Relaxed structures: amorphous SiO2/HfO2 with an oxide layer of 75% Ba and 25% Bi

Each slab has the added oxide between SiO2 below and HfO2 above. Learned potentials melted, quenched and relaxed it. DFT then relaxed only its middle, for up to 12 steps.

A slab (Ba6Bi2Hf24O105Si24), relaxed in r2SCAN:
161
Lattice="10.5 0 0 0 10.5 0 0 0 30" pbc="T T F"
O 8.038 7.598 5.43
O 1.297 8.131 5.516
O 9.515 9.741 5.453
O 1.614 5.299 5.633
O 1.598 0.231 5.68
O 8.597 4.931 5.816
O 2.584 2.646 5.93
O 6.602 9.758 5.909
Si 0.568 9.525 6.013
Si 8.099 9.102 6.06
O 4.185 0.449 6.391
O 0.085 3.268 6.428
Si 1.607 3.85 6.438
Si 8.619 6.443 6.394
Si 1.216 6.733 6.356
Si 2.69 1.112 6.513
O 10.165 6.702 6.796
Si 9.147 3.828 6.891
Si 5.559 10.349 7.049
O 7.977 2.748 7.057
O 0.426 9.484 7.639
O 2.138 6.81 7.691
O 8.351 9.051 7.672
O 6.371 1.012 7.796
O 7.773 6.522 7.767
O 2.039 4.202 7.956
O 2.243 1.185 8.082
O 9.152 0.88 8.257
Si 7.746 1.691 8.253
O 5.19 9.317 8.281
O 9.245 4.48 8.4
Si 9.56 9.828 8.427
O 4.485 2.981 8.575
Si 2.451 5.575 8.704
Si 8.066 5.465 8.947
O 4.051 5.562 8.949
O 6.657 4.666 9.026
Si 3.328 1.928 9.136
Si 5.092 4.347 9.284
O 4.102 0.701 9.785
O 7.646 2.063 9.846
Si 5.017 9.882 9.827
O 9.685 9.194 9.894
O 1.738 5.875 10.12
O 2.638 2.737 10.367
O 8.383 5.846 10.438
O 6.43 10.321 10.502
O 4.26 8.83 10.769
O 4.844 4.19 10.895
Si 7.34 1.013 11.146
Ba 9.564 3.718 11.334
Si 3.507 3.492 11.543
Si 9.627 9.396 11.501
O 8.649 0.174 11.686
Si 2.169 6.046 11.689
O 0.572 9.783 12.022
O 3.513 6.829 12.063
O 2.412 4.517 12.175
O 9.155 8.07 12.338
Si 4.022 8.386 12.326
O 7.012 1.904 12.357
O 0.941 6.669 12.473
O 4.125 2.603 12.691
Ba 6.672 6.263 12.787
O 2.024 1.154 12.999
O 9.126 5.465 12.978
Si 9.972 6.81 13.138
O 5.375 8.393 13.142
O 2.798 9.085 13.128
Si 1.548 10.128 13.265
Si 3.225 1.877 13.861
Ba 6.682 0.234 14.509
O 4.188 0.809 14.562
O 10.124 7.086 14.727
O 0.816 10.069 14.687
O 2.618 2.992 14.86
Bi 0.41 3.408 15.718
O 7.178 6.697 15.686
O 8.61 9.286 15.929
Ba 2.409 7.135 16.087
O 8.953 1.448 16.158
O 8.625 4.006 16.183
Hf 8.83 7.381 16.203
Hf 10.255 10.373 16.392
O 6.481 2.14 16.491
Si 8.004 2.639 16.752
O 0.962 1.629 16.873
Ba 3.676 1.707 16.886
O 1.131 5.039 16.854
O 0.6 8.599 17.042
Ba 6.27 5.28 17.803
O 4.295 7.189 18.123
O 8.697 6.962 18.255
O 7.878 2.902 18.422
O 4.968 0.068 18.515
O 5.078 3.192 18.579
O 10.223 10.478 18.564
O 7.528 0.009 18.732
O 10.357 3.375 18.701
Bi 6.114 8.724 18.68
O 2.286 10.458 18.684
O 2.414 3.298 18.798
O 1.728 6.897 18.768
Hf 1.119 4.97 18.946
Hf 1.019 8.795 19.022
Hf 6.251 1.643 19.069
Hf 0.969 1.672 19.077
Hf 3.587 6.914 20.046
O 4.792 5.323 20.13
Hf 8.914 3.44 20.181
Hf 3.872 3.551 20.221
Hf 8.776 6.841 20.201
Hf 8.852 10.381 20.194
Hf 3.648 10.451 20.238
O 10.088 5.284 20.254
O 9.996 8.589 20.293
O 4.782 8.656 20.324
O 4.814 1.646 20.548
O 9.991 1.623 20.478
O 7.601 5.137 20.491
O 2.321 5.129 20.617
O 7.503 8.565 20.575
O 2.293 8.71 20.636
O 2.227 1.538 20.695
O 7.502 1.747 20.683
O 3.419 3.4 22.308
O 8.671 3.399 22.312
O 3.422 6.899 22.305
O 8.673 6.898 22.311
O 3.422 10.4 22.306
O 8.672 10.399 22.311
O 0.892 3.4 22.503
O 6.142 3.397 22.502
O 0.893 6.9 22.502
O 6.146 6.898 22.502
O 0.893 10.399 22.499
O 6.144 10.4 22.503
Hf 7.259 1.65 22.795
Hf 2.008 1.651 22.79
Hf 7.258 5.147 22.793
Hf 2.007 5.151 22.789
Hf 2.009 8.649 22.787
Hf 7.26 8.649 22.792
Hf 4.671 3.397 23.893
Hf 9.922 3.399 23.896
Hf 4.672 6.898 23.89
Hf 9.923 6.899 23.895
Hf 4.672 10.398 23.892
Hf 9.925 10.398 23.894
O 0.57 1.647 24.316
O 5.819 1.648 24.32
O 3.376 1.651 24.265
O 8.628 1.651 24.27
O 0.569 5.15 24.317
O 5.817 5.147 24.315
O 3.375 5.154 24.264
O 8.626 5.151 24.269
O 0.57 8.649 24.315
O 5.819 8.648 24.315
O 3.377 8.652 24.262
O 8.627 8.652 24.268

A slab (Ba6Bi2Hf24O105Si24), relaxed in r2SCAN:
161
Lattice="10.5 0 0 0 10.5 0 0 0 30" pbc="T T F"
O 6.117 7.909 5.446
O 3.55 8.438 5.385
O 8.722 7.001 5.617
O 0.806 8.001 5.579
O 2.307 5.9 5.826
O 5.354 0.035 6.044
Si 2.321 7.546 6.007
O 6.654 5.325 6.087
Si 4.986 8.916 6.071
Si 7.18 6.887 6.177
O 6.625 2.439 6.449
Si 10.06 7.42 6.483
O 7.717 10.283 6.913
Si 6.469 0.862 6.969
O 0.992 3.598 7.02
Si 6.401 3.985 7.03
Si 1.484 5.181 7.074
O 0.138 6.085 7.244
O 9.618 8.591 7.535
O 4.889 4.062 7.599
O 2.421 7.739 7.622
O 7.299 7.582 7.663
O 4.834 8.659 7.678
Si 8.091 9.01 7.9
O 7.447 4.266 8.229
O 2.571 5.163 8.3
Si 1.266 2.675 8.355
O 0.709 1.144 8.467
O 2.889 2.609 8.546
Si 3.432 8.661 8.472
O 2.777 10.134 8.464
O 6.251 1.048 8.594
Si 3.678 4.028 8.666
O 8.01 9.713 9.357
Si 1.718 0.262 9.551
Si 7.794 3.582 9.651
Si 7.29 0.649 9.812
O 8.238 2.018 9.776
O 0.691 3.443 9.752
O 3.742 8.246 9.984
O 4.018 4.223 10.232
O 8.892 4.626 10.201
O 6.415 3.725 10.447
O 0.743 9.733 10.39
O 5.509 6.317 10.524
O 2.585 0.998 10.647
Si 10.359 4.398 10.779
Si 5.357 4.784 10.973
O 0.666 5.776 10.97
Si 4.366 7.334 11.145
O 6.778 0.234 11.283
O 3.135 6.404 11.65
Ba 2.528 2.913 12.044
Bi 7.664 8.836 12.036
Si 0.608 9.555 12.031
Si 1.581 6.499 12.115
O 10.155 3.753 12.293
O 1.143 8.013 12.329
O 5.037 8.119 12.342
O 9.553 9.685 12.496
O 5.315 4.668 12.603
O 7.616 3.502 12.659
O 1.474 0.033 12.966
O 5.07 2.159 13.116
Ba 4.087 10.307 13.139
Si 6.108 3.338 13.268
Si 8.964 4.04 13.429
O 1.525 5.58 13.414
O 7.113 8.952 14.011
O 8.875 5.435 14.198
O 1.97 3.168 14.465
O 9.029 2.918 14.653
Si 1.914 4.757 14.795
O 6.412 3.516 14.882
Ba 5.286 6.861 14.865
Ba 0.324 1.045 15.045
O 3.328 5.257 15.362
Si 7.766 3.001 15.715
O 3.996 9.093 15.681
O 0.671 5.024 15.787
Bi 8.238 9.151 15.883
O 9.841 7.716 15.951
Ba 4.06 2.682 16.114
Hf 9.476 5.837 16.346
O 7.619 1.604 16.426
O 2.142 1.062 16.537
O 7.114 7.583 16.582
O 7.979 4.321 16.661
O 5.413 0.513 17.07
Si 4.441 9.73 17.078
Ba 1.637 7.904 17.382
O 0.169 10.109 18.016
O 0.234 5.698 18.119
O 5.151 8.636 18.085
O 3.211 9.958 18.217
O 8.384 6.216 18.346
O 0.546 2.731 18.375
O 2.977 5.939 18.412
O 7.886 9.644 18.386
Hf 1.67 0.96 18.451
Hf 7.027 1.075 18.488
O 3.05 2.734 18.484
O 8.364 2.633 18.6
O 5.821 2.993 18.712
Hf 7.303 4.402 18.669
Hf 1.72 4.391 18.833
Hf 6.927 7.72 18.767
O 5.856 5.827 18.871
O 5.524 0.694 19.836
O 0.232 7.974 19.75
Hf 9.634 9.703 19.774
Hf 4.184 6.301 19.948
Hf 9.768 6.267 19.933
Hf 4.305 2.424 19.981
Hf 9.773 2.577 20.01
Hf 4.319 9.501 19.984
O 0.322 0.863 20.197
O 8.26 0.881 20.34
O 5.592 7.927 20.334
O 3.019 0.859 20.374
O 3.296 4.377 20.42
O 0.424 4.455 20.351
O 8.26 4.479 20.405
O 3.022 7.937 20.385
O 8.276 7.861 20.362
O 4.198 2.656 22.067
O 9.447 2.654 22.065
O 4.199 6.145 22.065
O 9.447 6.15 22.065
O 4.201 9.646 22.061
O 9.454 9.648 22.064
O 1.668 2.649 22.256
O 6.919 2.651 22.259
O 1.669 6.148 22.256
O 6.92 6.148 22.261
O 1.674 9.649 22.263
O 6.924 9.647 22.253
Hf 2.785 0.9 22.546
Hf 8.037 0.9 22.541
Hf 2.788 4.4 22.547
Hf 8.037 4.399 22.547
Hf 2.788 7.897 22.543
Hf 8.04 7.898 22.547
Hf 0.199 2.649 23.65
Hf 5.453 9.646 23.645
Hf 5.45 2.649 23.652
Hf 0.202 6.148 23.65
Hf 5.451 6.147 23.653
Hf 0.2 9.648 23.652
O 4.154 0.901 24.017
O 9.401 0.902 24.018
O 4.155 4.406 24.026
O 9.406 4.406 24.023
O 4.157 7.899 24.015
O 9.408 7.901 24.022
O 1.344 0.9 24.075
O 6.595 0.896 24.066
O 1.348 4.396 24.073
O 6.599 4.395 24.077
O 1.35 7.896 24.073
O 6.6 7.9 24.073

A slab (Ba6Bi2Hf24O105Si24), relaxed in r2SCAN:
161
Lattice="10.5 0 0 0 10.5 0 0 0 30" pbc="T T F"
O 10.174 3.996 5.416
O 0.719 6.55 5.484
O 10.313 9.225 5.577
O 7.575 3.194 5.718
O 9.475 1.37 5.807
O 2.319 4.42 5.795
O 6.128 1.006 5.894
Si 0.816 5 6.048
Si 9.132 2.937 6.125
O 4.923 3.544 6.069
Si 0.765 8.012 6.188
O 2.261 8.677 6.248
O 4.152 6.164 6.337
Si 6.217 2.586 6.395
Si 10.264 0.127 6.461
O 5.412 8.695 6.471
O 3.888 0.28 6.647
Si 3.755 4.588 6.567
O 1.303 0.606 6.677
Si 5.433 10.312 6.788
Si 2.505 10.096 7.05
Si 4.936 7.294 7.213
O 0.504 5.069 7.646
O 9.269 3.171 7.729
O 6.242 6.45 7.66
O 0.287 7.834 7.732
O 9.679 10.195 7.924
O 6.409 2.52 8.02
O 3.454 4.271 8.131
O 8.171 8.088 8.082
O 6.099 10.469 8.271
Si 9.75 4.507 8.514
O 4.032 7.667 8.517
Si 9.619 8.668 8.482
O 8.523 5.543 8.64
O 2.544 9.824 8.642
Si 7.463 6.754 8.653
Si 6.594 1.3 9.082
Si 3.226 8.668 9.524
O 8.1 1.193 9.58
O 1.948 2.771 9.581
Si 3.018 3.984 9.618
O 10.153 3.993 10.007
O 9.881 8.508 10.052
O 6.986 6.928 10.2
O 2.381 5.312 10.255
O 5.767 1.541 10.45
O 2.095 7.833 10.363
O 10.452 1.285 10.467
O 4.281 3.646 10.526
Si 0.647 2.764 10.551
O 4.199 9.35 10.636
Si 8.906 1.126 10.981
Si 2.594 6.551 11.234
Si 5.016 2.577 11.463
Si 9.594 8.843 11.607
O 8.591 10.125 11.595
O 4.102 7.006 11.659
Si 7.122 7.187 11.789
Si 4.525 8.555 12.039
O 0.989 3.021 12.07
O 8.529 2.094 12.178
O 8.674 7.568 12.188
O 6.174 8.444 12.211
O 6.1 3.451 12.343
O 4.216 1.705 12.501
O 1.88 6.133 12.647
O 0.328 9.084 12.565
O 6.787 5.892 12.703
Ba 9.535 4.216 13.07
Ba 2.007 0.842 13.192
Si 5.827 4.704 13.349
O 4.253 5.046 13.339
O 3.934 9.243 13.328
Ba 6.519 0.577 13.404
Si 2.796 5.427 13.916
O 2.004 4.113 14.388
Ba 0.522 7.613 14.541
O 6.312 4.414 14.831
O 2.769 6.556 15.047
O 9.713 4.042 15.634
O 6.403 10.017 15.644
O 1.545 1.714 15.753
Ba 4.338 8.351 16.03
O 1.042 9.385 16.083
Bi 1.765 3.712 16.504
Bi 8.048 7.614 16.645
O 9.115 0.913 16.651
O 6.852 2.497 16.655
O 6.311 6.426 16.798
Hf 0.556 0.495 16.924
Hf 5.917 4.436 16.9
Hf 8.828 3.043 16.99
O 3.893 4.327 17.078
Hf 6.926 0.481 17.261
O 7.209 8.949 17.993
O 7.93 4.445 18.097
O 2.688 2.413 18.407
O 10.264 2.772 18.381
O 9.254 7.448 18.369
O 3.744 7.922 18.418
O 5.367 0.736 18.46
O 0.901 0.154 18.922
O 5.51 4.506 18.929
O 7.934 0.885 19.132
O 1.657 4.994 19.215
Hf 3.58 4.161 19.264
Ba 1.309 7.702 19.581
Hf 2.578 1.119 19.94
Hf 7.95 8.134 19.86
Hf 9.764 1.016 19.964
Hf 7.257 4.543 20.041
O 6.608 6.634 19.958
Hf 4.803 7.85 19.988
Hf 0.151 4.048 20.095
Hf 6.141 0.914 20.268
O 6.36 9.298 20.373
O 6.478 2.786 20.507
O 9.259 5.643 20.479
O 3.869 6.107 20.524
O 3.682 9.771 20.515
O 0.992 2.24 20.584
O 3.886 2.535 20.562
O 9.028 2.822 20.602
O 9.343 9.56 20.552
O 2.464 0.855 22.168
O 7.715 0.857 22.173
O 2.455 4.341 22.171
O 7.705 4.341 22.173
O 2.462 7.844 22.17
O 7.714 7.844 22.171
O 4.989 0.85 22.366
O 10.238 0.846 22.363
O 4.981 4.349 22.372
O 10.232 4.343 22.367
O 4.985 7.846 22.367
O 10.239 7.841 22.36
Hf 3.868 2.597 22.658
Hf 9.115 2.593 22.659
Hf 3.868 6.096 22.659
Hf 9.12 6.092 22.656
Hf 3.874 9.599 22.655
Hf 9.125 9.593 22.653
Hf 1.206 0.846 23.751
Hf 6.457 0.849 23.756
Hf 1.201 4.341 23.755
Hf 6.452 4.346 23.759
Hf 1.205 7.841 23.751
Hf 6.455 7.846 23.753
O 2.492 2.595 24.129
O 7.742 2.597 24.134
O 2.493 6.094 24.126
O 7.745 6.094 24.124
O 2.496 9.598 24.119
O 7.748 9.598 24.12
O 0.051 2.593 24.185
O 5.301 2.597 24.187
O 0.053 6.094 24.183
O 5.303 6.101 24.188
O 0.057 9.591 24.178
O 5.308 9.597 24.181

A slab (Ba6Bi2Hf24O105Si24), relaxed in r2SCAN:
161
Lattice="10.5 0 0 0 10.5 0 0 0 30" pbc="T T F"
O 3.506 0.895 5.28
O 6.03 0.002 5.407
O 0.724 1.404 5.43
O 8.492 1.073 5.508
O 3.828 8.836 5.719
Si 4.524 10.298 5.943
Si 2.151 1.126 6.163
Si 9.848 1.529 6.287
O 7.426 4.479 6.336
O 1.508 7.546 6.28
Si 7.138 0.727 6.353
O 4.62 3.964 6.392
O 1.972 4.996 6.489
O 9.909 5.659 6.57
O 9.697 3.078 6.694
Si 2.565 8.672 6.763
O 6.497 2.115 6.923
O 1.912 10.171 6.885
Si 6.124 3.7 6.995
Si 8.919 4.444 7.042
Si 0.924 6.165 6.954
O 2.488 2.455 7.059
Si 3.104 3.962 7.059
O 7.571 10.186 7.536
O 4.598 0.019 7.581
O 9.974 0.565 7.6
O 3.237 8.404 8.238
Si 8.942 10.105 8.418
O 6.092 4.233 8.538
O 3.309 4.565 8.524
O 0.801 6.593 8.523
O 8.658 4.427 8.661
O 9.435 8.549 8.653
Si 4.135 9.627 8.866
Si 10.404 7.506 9.545
Si 7.313 4.356 9.608
O 5.467 9.299 9.717
O 3.187 0.041 9.82
O 8.784 0.272 9.863
Si 3.732 4.849 10.009
O 4.44 6.286 10.235
O 6.973 5.669 10.524
O 0.9 8.421 10.463
O 7.399 3.092 10.612
O 9.677 6.547 10.627
O 4.652 3.676 10.758
O 2.45 4.474 11.001
Si 5.719 6.376 11.272
Si 5.798 9.402 11.31
Si 3.145 0.277 11.415
Si 8.643 0.175 11.455
O 6.06 7.881 11.728
O 7.099 10.248 11.748
O 3.065 1.831 11.812
Si 3.398 3.377 11.775
O 9.38 4.165 11.844
Si 0.722 9.054 11.945
O 4.501 10.098 12.028
O 8.96 1.604 12.12
Si 8.185 3.073 12.053
Si 9.611 5.775 12.1
O 9.7 9.619 12.096
O 1.779 10.262 12.06
O 5.214 5.722 12.649
O 0.631 5.632 12.777
O 8.6 6.413 13.12
O 1.113 8.125 13.193
O 3.586 3.79 13.327
O 7.444 3.25 13.434
Si 4.187 5.265 13.805
Si 1.289 6.644 13.865
O 2.916 6.28 13.996
Ba 10.42 3.251 14.586
Ba 5.505 2.227 14.826
O 5.072 4.995 15.092
O 0.548 6.592 15.26
Ba 7.519 6.259 15.388
Bi 8.797 9.759 15.364
O 6.886 0.014 15.609
O 3.894 0.38 15.854
O 9.846 0.955 15.915
O 1.581 4.246 16.346
O 9.23 4.704 16.463
Ba 3.766 5.982 17.032
Ba 1.647 10.389 16.987
Hf 0.426 5.55 17.106
O 8.883 8.466 17.079
Bi 5.385 10.318 17.163
O 5.949 2.003 17.529
O 5.61 7.685 17.524
O 1.586 7.202 17.681
Ba 8.767 2.593 18.07
O 0.518 1.483 18.878
O 0.527 4.297 18.915
O 3.485 1.585 19.015
O 6.773 4.112 19
O 3.276 9.445 19.036
O 3.603 4.172 19.087
Hf 8.9 8.314 19.085
O 0.224 9.361 19.137
Hf 5.207 2.815 19.213
O 7.134 9.475 19.151
O 3.711 6.974 19.398
Hf 1.908 2.758 19.499
O 10.181 6.786 19.499
Hf 1.848 7.938 19.535
Hf 5.617 7.885 19.491
O 7.484 6.89 19.613
O 8.801 1.245 20.448
O 5.565 1.258 20.456
Hf 3.58 0.129 20.611
Hf 0.136 0.257 20.614
Hf 7.034 5.172 20.645
Hf 0.195 5.263 20.677
Hf 3.66 5.44 20.739
Hf 7.214 0.119 20.779
O 1.845 6.482 20.948
O 1.886 1.342 21.002
O 5.446 6.432 20.968
O 5.302 3.928 21.142
O 8.887 4.375 21.094
O 8.908 9.227 21.103
O 5.292 9.277 21.102
O 1.864 3.978 21.157
O 1.871 9.306 21.18
O 0.121 5.176 22.806
O 3.606 5.177 22.806
O 7.11 5.176 22.802
O 0.119 10.428 22.81
O 3.615 10.426 22.814
O 7.118 10.427 22.816
O 3.617 2.65 23.007
O 0.12 2.65 23.009
O 7.122 2.651 23.004
O 0.114 7.902 23.002
O 3.613 7.901 23.007
O 7.115 7.9 22.998
Hf 1.868 3.768 23.294
Hf 5.368 3.766 23.288
Hf 8.871 3.765 23.291
Hf 1.864 9.018 23.295
Hf 5.365 9.018 23.298
Hf 8.866 9.018 23.294
Hf 0.12 1.179 24.398
Hf 3.619 1.181 24.398
Hf 7.12 1.183 24.398
Hf 0.114 6.432 24.391
Hf 3.611 6.428 24.392
Hf 7.113 6.431 24.387
O 1.87 2.33 24.825
O 5.372 2.33 24.817
O 8.869 2.331 24.824
O 1.865 5.138 24.768
O 5.361 5.137 24.757
O 8.864 5.14 24.758
O 1.86 7.58 24.821
O 5.366 7.578 24.82
O 8.861 7.58 24.818
O 1.867 10.387 24.77
O 5.368 10.388 24.771
O 8.873 10.387 24.768

A slab (Ba6Bi2Hf24O105Si24), relaxed in r2SCAN:
161
Lattice="10.5 0 0 0 10.5 0 0 0 30" pbc="T T F"
O 4.682 3.587 5.379
O 3.889 1.062 5.464
O 7.399 4.626 5.491
O 5.248 6.187 5.457
O 4.439 8.883 5.553
O 2.062 2.992 5.816
O 0.279 1.008 5.896
Si 5.783 4.693 5.875
Si 3.622 2.554 6.102
O 9.86 3.636 6.067
O 9.553 6.292 6.225
O 8.658 9.953 6.152
Si 5.192 7.603 6.252
Si 4.602 10.347 6.261
O 6.201 0.14 6.428
Si 0.587 2.57 6.388
Si 8.778 4.847 6.392
O 6.732 8.081 6.529
O 0.325 8.695 6.663
Si 10.162 10.208 6.693
Si 7.301 9.563 6.931
Si 10.303 7.266 7.317
O 5.727 4.439 7.467
O 4.367 7.405 7.622
O 3.867 2.398 7.722
O 4.069 10.345 7.806
O 8.222 4.952 7.938
O 1.017 6.368 7.933
O 0.714 2.523 8.004
O 10.142 0.188 8.247
O 7.586 9.566 8.534
Si 6.739 4.906 8.625
O 9.318 7.638 8.561
Si 4.22 1.172 8.748
Si 10.347 1.604 9.015
Si 4.479 6.776 9.095
O 8.95 2.346 9.285
O 3.236 5.713 9.302
O 5.932 6.127 9.316
Si 1.66 6.174 9.395
Si 8.443 8.579 9.534
O 5.602 1.17 9.61
O 3.026 1.341 9.802
O 6.862 3.872 9.852
O 0.784 5.066 10.178
O 1.608 7.596 10.178
O 4.174 7.971 10.169
O 0.548 1.225 10.418
Si 8.118 3.055 10.467
O 7.326 7.856 10.47
O 9.551 9.03 10.654
Si 2.051 0.927 10.994
Si 2.808 8.248 11.086
Si 6.05 1.078 11.217
O 9.029 4.122 11.271
O 2.489 9.861 11.301
O 7.477 1.927 11.416
Si 10.368 5.002 11.516
O 6.524 10.057 11.614
Si 6.864 8.484 11.928
O 9.968 6.538 11.951
Si 9.725 8.216 12.09
O 4.963 1.543 12.243
O 2.111 1.835 12.316
O 2.986 7.528 12.487
Ba 4.848 5.353 12.603
O 0.735 4.258 12.657
O 5.728 7.808 12.768
O 8.259 8.427 12.799
O 0.27 8.847 13.085
Si 1.602 2.991 13.417
Ba 4.193 10.032 13.618
O 2.922 3.788 13.921
Ba 9.164 0.43 14.073
Ba 1.27 6.664 14.18
O 0.655 2.248 14.447
O 5.069 5.267 14.973
Hf 3.65 4.311 15.886
O 1.677 4.922 16.032
O 7.765 9.571 15.995
O 3.442 10.159 16.028
O 8.84 1.412 16.336
O 1.672 7.715 16.46
O 4.25 2.598 16.611
Ba 6.082 7.596 16.691
Bi 1.48 9.779 16.805
Si 7.909 0.284 17.066
Ba 0.251 2.865 17.114
O 6.426 0.987 17.269
Bi 6.76 3.599 17.437
O 3.838 5.772 17.403
Hf 4.417 0.729 17.57
Hf 1.544 6.086 17.682
O 7.186 5.626 17.768
O 10.146 5.801 17.986
O 2.304 0.984 18.133
O 4.818 9.279 18.184
O 8.593 10.381 18.523
O 8.552 3.446 18.567
O 2.045 4.273 18.667
O 1.324 9.261 18.887
O 5.283 3.845 19.11
O 7.709 7.806 19.091
Hf 8.56 6.015 19.238
Hf 4.124 5.638 19.382
O 4.839 0.87 19.573
O 2.285 6.733 19.563
Hf 1.664 0.617 20.018
O 0.256 2.128 20.011
O 5.027 7.22 19.963
Hf 5.022 9.221 20.145
Hf 8.605 9.189 20.134
O 9.928 7.461 20.309
Hf 8.637 3.111 20.531
Hf 1.575 3.679 20.471
Hf 1.254 8.12 20.548
Hf 5.004 2.55 20.615
O 2.886 2.064 20.695
O 7.603 4.879 20.66
O 6.94 2.171 20.796
O 10.312 4.578 20.941
O 3.103 9.699 20.881
O 6.842 9.764 20.919
O 0.041 9.971 20.934
O 3.444 4.598 20.995
O 1.609 3.429 22.594
O 5.108 3.429 22.593
O 8.603 3.431 22.596
O 1.619 8.68 22.59
O 5.12 8.679 22.595
O 8.614 8.681 22.591
O 1.611 0.709 22.784
O 5.113 0.707 22.791
O 8.611 0.711 22.788
O 1.613 5.958 22.788
O 5.115 5.958 22.79
O 8.614 5.959 22.789
Hf 3.362 4.845 23.075
Hf 6.862 4.844 23.078
Hf 10.361 4.845 23.077
Hf 3.362 10.095 23.074
Hf 6.863 10.094 23.077
Hf 10.361 10.096 23.07
Hf 1.609 2.18 24.177
Hf 5.109 2.182 24.179
Hf 8.609 2.181 24.181
Hf 1.615 7.433 24.176
Hf 5.117 7.432 24.18
Hf 8.616 7.432 24.178
O 10.365 8.728 24.543
O 3.357 1.037 24.6
O 6.861 1.034 24.605
O 10.361 1.033 24.601
O 3.358 3.479 24.551
O 6.852 3.477 24.554
O 10.354 3.476 24.55
O 3.364 6.288 24.6
O 6.866 6.284 24.605
O 10.366 6.286 24.604
O 3.367 8.73 24.551
O 6.868 8.728 24.553

A slab (Ba6Bi2Hf24O105Si24), relaxed in r2SCAN:
161
Lattice="10.5 0 0 0 10.5 0 0 0 30" pbc="T T F"
O 6.951 3.549 5.415
O 6.337 0.711 5.485
O 8.089 6.135 5.741
O 4.456 2.57 5.786
O 9.718 8.455 5.798
Si 6.037 2.273 5.927
O 1.895 8.942 5.949
O 7.079 8.586 5.967
O 0.237 0.528 6.092
Si 8.378 7.651 6.333
O 2.039 2.406 6.423
Si 7.242 4.876 6.388
Si 0.393 9.435 6.391
Si 6.135 9.835 6.407
O 3.613 6.975 6.477
O 4.548 9.423 6.457
O 5.799 5.492 6.781
Si 3.227 8.515 6.804
O 9.952 2.892 6.913
Si 0.662 1.818 6.998
Si 3.451 2.865 7.042
O 3.433 4.455 7.324
Si 4.321 5.8 7.347
O 6.229 2.314 7.525
O 8.01 4.345 7.732
O 8.595 7.397 7.921
O 6.647 10.227 7.904
O 0.296 9.447 8.004
Si 8.977 3.139 8.196
O 2.76 8.645 8.378
Si 6.831 1.205 8.525
O 3.767 2.085 8.459
O 0.946 1.65 8.609
O 8.358 1.677 8.627
O 4.397 6.359 8.844
Si 1.286 8.733 9.066
O 0.512 7.299 9.243
Si 9.347 7.467 9.351
O 9.852 3.431 9.544
O 5.889 1.149 9.83
Si 4.462 1.928 9.911
Si 0.678 2.55 9.929
O 8.696 6.272 10.191
O 8.983 8.817 10.175
O 1.79 3.641 10.32
O 1.506 9.588 10.379
Si 4.116 6.453 10.456
O 4.962 3.311 10.58
O 2.582 6.007 10.72
O 3.413 1.06 10.795
O 7.632 4.173 11.096
Si 2.013 0.36 11.213
O 0.782 1.46 11.162
O 5.363 5.685 11.185
O 4.29 7.888 11.222
O 6.56 9.026 11.298
Si 6.011 4.239 11.446
Si 1.639 4.85 11.431
Si 8.849 5.266 11.425
Si 8.143 9.368 11.461
O 10.466 5.051 11.596
O 8.366 0.393 11.746
Si 5.394 8.473 12.264
O 2.117 10.275 12.698
O 8.611 8.507 12.841
O 2.176 4.628 12.89
O 8.355 5.902 12.862
O 5.941 3.768 12.987
Bi 6.474 1.546 13.145
O 4.676 9.657 13.158
O 6.22 7.517 13.374
Si 7.857 7.269 13.613
Ba 10.011 0.51 13.687
Si 3.109 9.52 13.797
O 2.971 7.97 14.063
O 8.028 1.995 14.305
Bi 4.024 3.605 14.461
Ba 1.111 6.234 14.677
O 5.171 1.839 14.814
O 2.767 10.441 15.082
O 10.479 3.962 15.249
O 8.2 7.081 15.19
O 0.151 8.763 15.555
Ba 7.938 4.007 15.796
O 0.206 1.131 15.947
O 5.09 4.66 15.906
Ba 5.003 7.475 16.052
O 2.82 3.252 16.404
Hf 0.803 2.877 16.59
Hf 1.33 10.039 16.608
O 8.065 9.606 16.743
O 2.977 6.239 16.761
Hf 9.305 8.018 16.879
Ba 4.399 0.773 16.956
O 2.86 8.866 17.212
O 0.026 6.412 17.556
Hf 3.74 4.581 17.72
O 1.743 1.173 17.965
O 10.178 3.55 18.047
O 0.432 8.962 18.134
Hf 1.979 7.306 18.24
O 5.582 8.997 18.268
O 6.557 1.363 18.431
O 5.497 5.327 18.383
Hf 7.374 9.888 18.57
O 2.118 5.186 18.804
O 8.551 8.115 18.832
O 3.83 2.783 19.064
Hf 0.132 5.128 19.355
O 8.539 5.142 19.488
O 3.247 7.641 19.694
Hf 2.107 1.598 19.827
O 8.849 10.456 19.8
O 3.763 0.315 19.915
Hf 6.663 5.412 19.925
Hf 5.336 1.736 19.996
Ba 8.876 2.37 19.995
Hf 10.107 8.949 20.016
Hf 4.698 8.827 20.071
O 0.579 7.056 20.188
O 0.98 3.319 20.424
O 0.993 0.023 20.498
O 6.355 3.464 20.522
O 6.133 7.231 20.532
O 6.215 10.416 20.545
O 10.146 1.781 22.148
O 10.146 5.282 22.149
O 10.146 8.781 22.15
O 4.894 1.782 22.154
O 4.895 5.281 22.155
O 4.896 8.781 22.154
O 2.173 1.776 22.35
O 7.421 1.777 22.35
O 2.173 5.277 22.348
O 7.422 5.278 22.349
O 2.174 8.777 22.346
O 7.424 8.776 22.35
Hf 1.061 0.026 22.633
Hf 6.31 0.026 22.639
Hf 1.061 3.527 22.633
Hf 6.309 3.527 22.638
Hf 1.06 7.027 22.632
Hf 6.31 7.027 22.638
Hf 3.646 1.775 23.739
Hf 8.898 1.776 23.733
Hf 3.645 5.276 23.738
Hf 8.897 5.276 23.735
Hf 3.645 8.775 23.737
Hf 8.898 8.775 23.736
O 4.941 0.028 24.111
O 10.193 0.03 24.106
O 4.942 3.528 24.112
O 10.193 3.528 24.105
O 4.941 7.029 24.112
O 10.194 7.029 24.107
O 2.501 0.026 24.161
O 7.753 0.026 24.162
O 2.5 3.527 24.16
O 7.753 3.527 24.16
O 2.5 7.026 24.16
O 7.752 7.026 24.163
